Relaxed structures: amorphous C64Si22N14 at 2.626 g/cm³

A learned potential made each cell by melting and quenching, and DFT then relaxed it at 0 K.

A cell of the glass, at a fixed density (64 C, 14 N and 22 Si atoms), relaxed in r2SCAN+rVV10:
100
Lattice="10.0027 0 0 0 10.0027 0 0 0 10.0027" pbc="T T T"
Si 1.463 4.723 0.102
N 1.968 6.346 0.245
C 1.328 1.327 0.285
C 8.986 0.556 0.359
C 2.793 8.762 0.359
C 0.322 0.343 0.645
C 4.233 8.527 0.745
C 6.653 0.702 1.239
C 8.008 0.233 1.312
C 8.752 5.104 1.377
C 6.733 6.667 1.501
C 0.608 9.288 1.504
N 0.954 3.917 1.593
C 1.86 8.709 1.56
N 3.496 2.273 1.715
Si 1.745 2.315 1.805
C 4.441 7.762 1.862
C 9.626 4.169 2.047
C 7.575 5.61 2.031
C 5.599 6.98 2.233
C 9.579 8.781 2.309
C 5.946 0.638 2.389
C 8.329 9.367 2.351
C 2.079 7.757 2.577
C 3.386 7.344 2.74
Si 4.461 1.443 3
C 9.081 3.422 3.145
C 7.088 4.842 3.118
C 9.811 7.786 3.206
N 1.362 1.676 3.329
C 5.172 6.207 3.337
C 1.055 7.247 3.403
C 7.71 3.634 3.48
C 7.468 9.082 3.483
C 6.675 0.275 3.609
C 5.833 5.071 3.69
C 3.817 6.413 3.67
C 6.818 2.631 3.902
C 5.433 2.761 3.881
Si 9.986 2.236 4.114
C 4.981 4.029 4.138
C 8.844 7.31 4.141
N 3.689 0.423 4.24
C 7.611 8.012 4.334
C 7.147 1.309 4.366
C 3.147 5.512 4.57
C 0.897 6.345 4.561
Si 2.424 1.535 4.684
C 3.688 4.246 4.666
C 9.505 6.367 4.901
C 2.995 3.123 5.349
C 1.896 5.704 5.273
C 9.36 1.113 5.424
C 7.909 1.218 5.634
Si 4.179 9.678 5.794
Si 6.59 7.82 5.917
N 4.789 8.03 5.973
C 1.625 0.644 6.122
C 0.191 0.439 6.28
Si 8.8 5.798 6.411
N 5.339 0.692 6.614
N 9.014 4.064 6.588
N 7.127 6.259 6.555
C 2.538 9.756 6.734
Si 7.873 2.787 6.761
C 3.424 2.925 6.798
N 6.289 3.473 6.762
C 1.756 5.345 6.78
Si 6.948 9.989 6.759
Si 5.085 2.294 7.239
Si 0.514 3.981 7.449
C 1.338 6.661 7.419
Si 6.253 5.075 7.48
N 4.596 5.554 7.521
C -0.001 6.858 7.485
Si 4.286 7.277 7.537
Si 1.967 2.085 7.57
Si 3.246 4.53 7.689
Si 9.912 9.597 7.948
C 2.052 9.087 7.994
C 2.367 7.574 8.079
C 9.307 7.869 8.274
C 7.386 0.568 8.443
C 8.012 1.996 8.437
C 5.45 7.828 8.747
C 8.786 0.808 8.931
N 0.11 4.552 9.047
N 7.155 4.756 8.97
C 5.26 2.288 9.15
C 2.401 1.216 9.241
C 8.466 7.31 9.196
C 2.583 9.76 9.198
N 2.859 3.972 9.388
Si 5.932 0.579 9.584
Si 6.942 3.12 9.56
Si 8.681 5.434 9.555
C 2.353 7.339 9.599
C 5.323 8.881 9.813
Si 6.805 7.631 9.906
Si 3.669 2.493 9.961

A cell of the glass, at a fixed density (64 C, 14 N and 22 Si atoms), relaxed in r2SCAN+rVV10:
100
Lattice="10.0027 0 0 0 10.0027 0 0 0 10.0027" pbc="T T T"
C 5.58 0.55 0.06
N 0.451 2.447 0.115
C 1.833 7.473 0.08
Si 7.326 4.186 0.223
C 8.321 7.403 0.257
C 5.923 1.904 0.496
C 3.539 5.681 0.476
C 5.483 8.177 0.463
C 0.655 8.266 0.68
N 8.775 0.366 0.967
C 2.606 6.727 0.982
C 5.505 9.491 0.973
Si 4.289 2.698 1.083
C 9.542 7.253 1.129
Si 9.311 2.083 1.399
Si 6.781 7.177 1.374
C 2.113 0.293 1.601
C 7.809 3.178 1.637
C 6.623 5.311 1.643
C 6.733 2.135 1.735
Si 4.769 4.836 1.71
C 1.128 9.174 1.9
C 9.647 6.611 2.351
Si 9.597 0.14 2.523
C 7.675 4.49 2.649
Si 3.086 7.422 2.585
C 2.716 0.866 2.75
C 3.512 2.094 2.666
N 6.8 8.16 2.842
C 6.373 1.483 2.925
N 9.898 1.728 2.913
Si 5.749 9.668 2.851
C 8.866 5.526 3.048
C 1.549 8.322 3.114
C 0.678 7.108 3.292
C 4.382 4.343 3.619
C 3.555 3.03 3.695
C 6.61 2.282 4.035
C 7.094 3.807 3.973
C 4.027 6.857 4.025
N 8.97 9.366 3.959
C 2.369 0.435 4.106
Si 7.779 8.227 4.177
C 9.532 5.426 4.287
C 5.738 4.365 4.361
C 1.79 9.093 4.408
C 0.583 6.402 4.484
C 4.908 9.253 4.521
C 3.93 5.478 4.659
C 2.604 2.836 4.78
C 4.486 7.898 4.835
C 2.106 1.513 5.003
C 8.112 3.7 5.125
C 9.345 4.351 5.188
C 2.545 5.33 5.249
C 1.937 4.059 5.267
Si 0.108 9.569 5.257
C 6.505 1.982 5.418
C 5.32 5.191 5.452
C 1.574 6.565 5.641
C 0.566 3.764 5.689
C 1.915 8.238 5.701
N 7.566 7.786 5.796
C 5.042 9.923 5.8
C 0.941 1.282 5.901
C 7.614 2.712 5.987
C 5.734 1.065 6.205
N 4.696 7.646 6.249
C 0.33 2.508 6.273
Si 6.247 6.71 6.346
Si 8.998 8.295 6.848
C 4.545 8.964 6.871
C 8.079 2.451 7.268
Si 5.481 4.559 7.357
C 9.51 2.442 7.513
Si 2.529 8.908 7.471
Si 1.124 6.234 7.566
N 9.481 6.805 7.615
Si 0.309 0.73 7.741
C 5.749 1.385 7.668
C 6.714 5.832 7.829
C 5.698 2.831 8.038
N 3.978 4.98 8.018
N 9.115 9.502 8.139
C 7.04 2.17 8.178
C 5.079 9.072 8.239
N 1.811 0.384 8.5
N 1.32 4.677 8.467
C 2.267 7.377 8.582
C 5.441 0.341 8.674
Si 8.265 6.189 8.699
Si 0.024 3.64 8.927
Si 3.987 6.521 8.855
C 5.091 7.979 9.118
Si 2.878 4.33 9.199
C 6.405 2.795 9.377
N 8.739 4.672 9.383
N 3.1 2.696 9.801
Si 9.117 9.095 9.861
Si 1.921 1.4 9.983

A cell of the glass, at a fixed density (64 C, 14 N and 22 Si atoms), relaxed in r2SCAN+rVV10:
100
Lattice="10.0027 0 0 0 10.0027 0 0 0 10.0027" pbc="T T T"
C 8.669 2.325 0.125
C 7.697 5.485 0.053
N 1.563 6.748 0.065
Si 0.313 7.986 0.182
N 8.68 7.888 0.304
C 9.573 1.071 0.368
Si 1.173 3.334 0.433
C 4.521 3.334 0.461
C 4.231 4.728 0.451
C 8.547 4.535 0.572
Si 2.902 0.891 1.034
C 1.01 1.551 0.983
Si 7.581 8.884 1.035
C 6.835 5.829 1.094
C 5.63 6.605 1.154
C 4.112 2.35 1.531
C 7.965 2.574 1.484
C 8.635 0.336 1.591
N 1.642 4.339 1.642
C 4.592 5.546 1.667
Si 1.792 5.981 1.662
C 8.088 3.994 1.955
C 5.461 7.65 2.248
Si 0.964 8.673 2.247
C 7.817 1.441 2.251
C 6.989 5.084 2.345
C 3.48 6.365 2.381
C 4.131 7.755 2.569
C 6.698 8.297 2.721
C 9.623 9.882 2.748
Si 0.574 1.507 2.8
C 5.494 4.833 2.752
N 0.788 6.987 2.777
Si 3.144 9.328 2.814
C 4.453 2.434 2.862
C 9.001 4.063 3.184
C 5.165 3.585 3.449
C 7.677 5.927 3.39
C 7.297 1.203 3.592
C 9.93 3.119 3.564
C 7.48 7.275 3.579
C 3.393 5.754 3.789
C 8.721 5.181 3.984
Si 3.972 1.052 4.143
C 4.562 4.953 4.097
Si 6.731 9.543 4.231
Si 0.926 6.904 4.488
Si 9.261 9.273 4.49
C 7.097 2.248 4.612
C 6.156 3.262 4.562
Si 1.809 1.703 4.678
C 8.004 7.906 4.747
C 0.71 3.302 4.757
C 2.502 5.987 4.801
C 9.535 5.478 5.186
N 0.708 8.503 5.168
C 0.53 4.452 5.508
C 4.821 4.874 5.554
C 5.843 3.952 5.753
C 7.744 2.106 5.886
C 8.004 7.165 6.102
Si 1.373 9.858 6.067
C 2.618 5.386 6.162
Si 8.866 0.761 6.251
C 8.793 6.031 6.404
Si 3.971 0.558 6.504
C 1.45 4.787 6.617
C 3.996 5.207 6.637
Si 6.698 9.408 6.785
N 2.764 9.379 6.939
C 6.178 3.496 7.029
N 0.334 0.81 7.14
C 7.269 2.657 7.08
C 7.082 7.635 7.057
N 3.424 2.063 7.198
N 5.27 9.992 7.465
C 8.757 5.436 7.751
N 8.036 0.248 7.946
C 2.67 2.626 7.944
C 0.968 4.217 7.873
C 4.405 4.803 7.993
C 5.356 3.792 8.153
C 9.66 4.411 8.327
C 6.863 6.944 8.263
Si 9.702 0.176 8.642
C 7.742 5.925 8.641
Si 2.465 9.043 8.629
Si 7.5 1.805 8.682
C 1.818 3.347 8.662
N 0.768 8.921 8.82
Si 5.146 0.245 9.198
C 4.055 5.389 9.249
C 3.861 6.841 9.188
N 5.937 1.737 9.379
C 5.283 2.977 9.351
C 2.664 7.395 9.448
N 3.443 0.218 9.508
Si 5.553 7.504 9.489
C 9.399 3.757 9.735
N 6.1 9.092 10.001
